Relaxed structures: Fm-3m LaBi(100) on P42/m PdS(100)

4 cells of LaBi(100) on 2 of PdS(100), with [001] along [010]; the film is strained by −0.2% and −2.8% in the plane and +0.4% along its normal. The learned potential PET-MAD placed the film on the substrate, for up to three pairs of terminations. DFT then relaxed up to 6 Å on each side of the interface, with the rest of the substrate held and the rest of the film rigid, and the same atoms of each slab alone.

The interface (16 Bi, 16 La, 64 Pd and 64 S atoms), relaxed in r2SCAN+rVV10:
160
Lattice="6.4478 0 0 0 13.2309 0 0 0 50.4" pbc="T T F"
Pd 0.445 0.19 7.189
Pd 0.434 6.421 7.193
S 5.369 8.333 7.308
Pd 0.586 9.925 7.33
S 5.37 11.517 7.31
S 5.455 2.212 7.374
S 5.452 4.412 7.377
Pd 3.52 9.923 7.581
Pd 3.39 3.311 7.704
S 2 8.108 7.986
S 2 11.739 7.997
S 2.003 1.581 8.203
S 2.001 5.037 8.208
Pd 3.266 0.011 9.354
Pd 3.263 6.608 9.354
Pd 0.041 1.827 9.482
Pd 0.035 4.789 9.485
Pd 0.022 8.232 9.461
Pd 0.021 11.616 9.464
S 4.462 8.118 10.645
S 4.459 11.731 10.645
S 4.454 1.521 10.655
S 4.448 5.099 10.655
Pd 3.024 3.308 11.113
Pd 3.03 9.923 11.054
S 1.265 1.789 11.449
S 1.263 8.405 11.419
S 1.262 11.443 11.421
S 1.263 4.827 11.451
Pd 4.787 0 12.443
Pd 4.787 6.615 12.443
Pd 0 3.308 12.645
Pd 0 9.923 12.645
Pd 1.661 0 12.847
Pd 1.661 6.615 12.847
S 5.201 1.793 13.885
S 5.201 4.823 13.885
S 5.201 8.408 13.885
S 5.201 11.438 13.885
Pd 3.426 3.308 14.208
Pd 3.426 9.923 14.208
S 1.984 1.515 14.622
S 1.984 5.1 14.622
S 1.984 8.13 14.622
S 1.984 11.716 14.622
Pd 3.224 0 15.869
Pd 0 1.654 15.869
Pd 0 4.962 15.869
Pd 3.224 6.615 15.869
Pd 0 8.269 15.869
Pd 0 11.577 15.869
S 4.464 1.515 17.116
S 4.464 5.1 17.116
S 4.464 8.13 17.116
S 4.464 11.716 17.116
Pd 3.022 3.308 17.529
Pd 3.022 9.923 17.529
S 1.247 1.793 17.852
S 1.247 4.823 17.852
S 1.247 8.408 17.852
S 1.247 11.438 17.852
Pd 4.787 0 18.891
Pd 4.787 6.615 18.891
Pd 0 3.308 19.093
Pd 0 9.923 19.093
Pd 1.661 0 19.295
Pd 1.661 6.615 19.295
S 5.201 1.793 20.333
S 5.201 4.823 20.333
S 5.201 8.408 20.333
S 5.201 11.438 20.333
Pd 3.426 3.308 20.656
Pd 3.426 9.923 20.656
S 1.984 1.515 21.07
S 1.984 5.1 21.07
S 1.984 8.13 21.07
S 1.984 11.716 21.07
Pd 3.224 0 22.317
Pd 0 1.654 22.317
Pd 0 4.962 22.317
Pd 3.224 6.615 22.317
Pd 0 8.269 22.317
Pd 0 11.577 22.317
S 4.464 1.515 23.564
S 4.464 5.1 23.564
S 4.464 8.13 23.564
S 4.464 11.716 23.564
Pd 3.022 3.308 23.977
Pd 3.022 9.923 23.977
S 1.247 1.793 24.3
S 1.247 4.823 24.3
S 1.247 8.408 24.3
S 1.247 11.438 24.3
Pd 4.787 0 25.339
Pd 4.787 6.615 25.339
Pd 0 3.308 25.541
Pd 0 9.923 25.541
Pd 1.661 0 25.743
Pd 1.661 6.615 25.743
S 5.163 8.41 26.746
S 5.16 11.436 26.743
S 5.214 1.784 26.802
S 5.213 4.83 26.782
Pd 3.449 3.303 27.125
Pd 3.393 9.928 27.093
S 1.984 1.522 27.543
S 2 5.096 27.531
S 1.967 8.12 27.513
S 1.953 11.726 27.523
Pd 6.399 8.296 28.709
Pd 6.386 11.465 28.711
Pd 3.182 0.001 28.836
Pd 0.002 1.747 28.801
Pd 0.01 4.901 28.756
Pd 3.244 6.604 28.79
S 4.463 5.026 30.022
S 4.423 1.617 30.077
S 4.449 8.181 30.057
S 4.367 11.58 30.052
Pd 2.838 9.844 30.44
Pd 2.95 3.325 30.647
S 1.105 8.269 30.701
S 1.086 11.397 30.754
S 1.226 1.691 30.917
S 1.147 4.854 30.857
Pd 6.003 13.215 31.038
La 2.915 6.675 31.979
La 5.726 9.806 32.1
La 2.892 12.948 32.09
Pd 5.649 5.429 32.258
Pd 4.56 1.923 32.676
La 0.786 3.13 33.217
Bi 2.531 9.756 33.875
Bi 5.885 12.965 33.902
Bi 3.97 4.247 34.04
Bi 0.122 7.107 34.153
La 4.888 8.923 36.528
La 1.602 12.243 36.482
Bi 1.625 2.329 36.569
La 4.848 2.252 36.551
La 1.808 5.602 36.643
Bi 1.687 8.96 36.745
Bi 4.822 12.204 36.737
Bi 5.024 5.651 36.786
Bi 4.935 2.344 39.921
Bi 1.711 5.651 39.921
Bi 4.935 8.959 39.921
Bi 1.711 12.267 39.921
La 1.711 2.344 39.965
La 4.935 5.652 39.965
La 1.711 8.96 39.965
La 4.935 12.268 39.965
La 4.937 2.349 43.137
La 1.713 5.656 43.137
La 4.937 8.964 43.137
La 1.713 12.272 43.137
Bi 1.714 2.349 43.27
Bi 4.938 5.657 43.27
Bi 1.714 8.964 43.27
Bi 4.938 12.272 43.27

The slab of P42/m PdS(100) alone (64 Pd and 64 S atoms), relaxed in r2SCAN+rVV10:
128
Lattice="6.4478 0 0 0 13.2309 0 0 0 38.4" pbc="T T F"
Pd 0.445 0.19 7.296
Pd 0.434 6.421 7.3
S 5.369 8.333 7.416
Pd 0.586 9.925 7.437
S 5.37 11.517 7.418
S 5.455 2.212 7.481
S 5.452 4.412 7.485
Pd 3.52 9.923 7.688
Pd 3.39 3.311 7.811
S 2 8.108 8.094
S 2 11.739 8.105
S 2.003 1.581 8.31
S 2.001 5.037 8.316
Pd 3.266 0.011 9.461
Pd 3.263 6.608 9.461
Pd 0.041 1.827 9.589
Pd 0.035 4.789 9.592
Pd 0.022 8.232 9.568
Pd 0.021 11.616 9.571
S 4.454 1.521 10.762
S 4.448 5.099 10.762
S 4.462 8.118 10.752
S 4.459 11.731 10.752
Pd 3.024 3.308 11.22
Pd 3.03 9.923 11.162
S 1.263 8.405 11.526
S 1.262 11.443 11.528
S 1.265 1.789 11.556
S 1.263 4.827 11.558
Pd 4.787 0 12.55
Pd 4.787 6.615 12.55
Pd 0 3.308 12.752
Pd 0 9.923 12.752
Pd 1.661 0 12.954
Pd 1.661 6.615 12.954
S 5.201 1.793 13.992
S 5.201 4.823 13.992
S 5.201 8.408 13.992
S 5.201 11.438 13.992
Pd 3.426 3.308 14.316
Pd 3.426 9.923 14.316
S 1.984 1.515 14.729
S 1.984 5.1 14.729
S 1.984 8.13 14.729
S 1.984 11.716 14.729
Pd 3.224 0 15.976
Pd 0 1.654 15.976
Pd 0 4.962 15.976
Pd 3.224 6.615 15.976
Pd 0 8.269 15.976
Pd 0 11.577 15.976
S 4.464 1.515 17.223
S 4.464 5.1 17.223
S 4.464 8.13 17.223
S 4.464 11.716 17.223
Pd 3.022 3.308 17.637
Pd 3.022 9.923 17.637
S 1.247 1.793 17.96
S 1.247 4.823 17.96
S 1.247 8.408 17.96
S 1.247 11.438 17.96
Pd 4.787 0 18.998
Pd 4.787 6.615 18.998
Pd 0 3.308 19.2
Pd 0 9.923 19.2
Pd 1.661 0 19.402
Pd 1.661 6.615 19.402
S 5.201 1.793 20.44
S 5.201 4.823 20.44
S 5.201 8.408 20.44
S 5.201 11.438 20.44
Pd 3.426 3.308 20.763
Pd 3.426 9.923 20.763
S 1.984 1.515 21.177
S 1.984 5.1 21.177
S 1.984 8.13 21.177
S 1.984 11.716 21.177
Pd 3.224 0 22.424
Pd 0 1.654 22.424
Pd 0 4.962 22.424
Pd 3.224 6.615 22.424
Pd 0 8.269 22.424
Pd 0 11.577 22.424
S 4.464 1.515 23.671
S 4.464 5.1 23.671
S 4.464 8.13 23.671
S 4.464 11.716 23.671
Pd 3.022 3.308 24.085
Pd 3.022 9.923 24.085
S 1.247 1.793 24.408
S 1.247 4.823 24.408
S 1.247 8.408 24.408
S 1.247 11.438 24.408
Pd 4.787 0 25.446
Pd 4.787 6.615 25.446
Pd 0 3.308 25.648
Pd 0 9.923 25.648
Pd 1.661 0 25.85
Pd 1.661 6.615 25.85
S 5.177 8.407 26.849
S 5.178 11.439 26.849
S 5.198 1.781 26.89
S 5.197 4.835 26.89
Pd 3.435 3.308 27.249
Pd 3.416 9.924 27.202
S 1.988 1.506 27.648
S 1.988 5.11 27.648
S 1.981 8.134 27.647
S 1.98 11.713 27.648
Pd 6.445 1.609 28.845
Pd 6.445 5.006 28.845
Pd 6.396 8.451 28.814
Pd 6.395 11.394 28.815
Pd 3.186 6.624 28.932
Pd 3.185 13.222 28.932
S 4.439 8.2 30.112
S 4.438 11.646 30.113
S 4.47 1.488 30.3
S 4.47 5.127 30.301
Pd 3.019 9.922 30.593
Pd 2.943 3.308 30.682
S 0.964 8.787 30.919
S 0.965 11.06 30.92
S 1.09 1.7 30.969
Pd 5.875 3.308 30.998
S 1.09 4.914 30.968
Pd 6.024 6.803 31.118
Pd 6.024 13.043 31.119

The strained slab of Fm-3m LaBi(100) alone (16 Bi and 16 La atoms), relaxed in r2SCAN+rVV10:
32
Lattice="6.4478 0 0 0 13.2309 0 0 0 23.04" pbc="T T F"
Bi 4.932 2.317 6.485
Bi 1.708 5.625 6.485
Bi 4.932 8.932 6.485
Bi 1.708 12.24 6.485
La 1.708 2.317 6.645
La 4.932 5.624 6.645
La 1.708 8.932 6.645
La 4.932 12.24 6.645
Bi 1.707 2.315 9.892
La 4.931 2.316 9.855
La 1.708 5.623 9.855
Bi 4.931 5.623 9.892
Bi 1.707 8.931 9.892
La 4.931 8.931 9.855
La 1.708 12.239 9.855
Bi 4.931 12.239 9.892
La 1.708 2.314 13.211
Bi 4.931 2.313 13.167
Bi 1.708 5.621 13.167
La 4.931 5.622 13.211
La 1.708 8.93 13.211
Bi 4.931 8.929 13.167
Bi 1.708 12.237 13.167
La 4.931 12.237 13.211
La 4.933 2.318 16.383
La 1.709 5.626 16.383
La 4.933 8.934 16.383
La 1.709 12.242 16.383
Bi 1.71 2.319 16.516
Bi 4.934 5.626 16.516
Bi 1.71 8.934 16.516
Bi 4.934 12.242 16.516
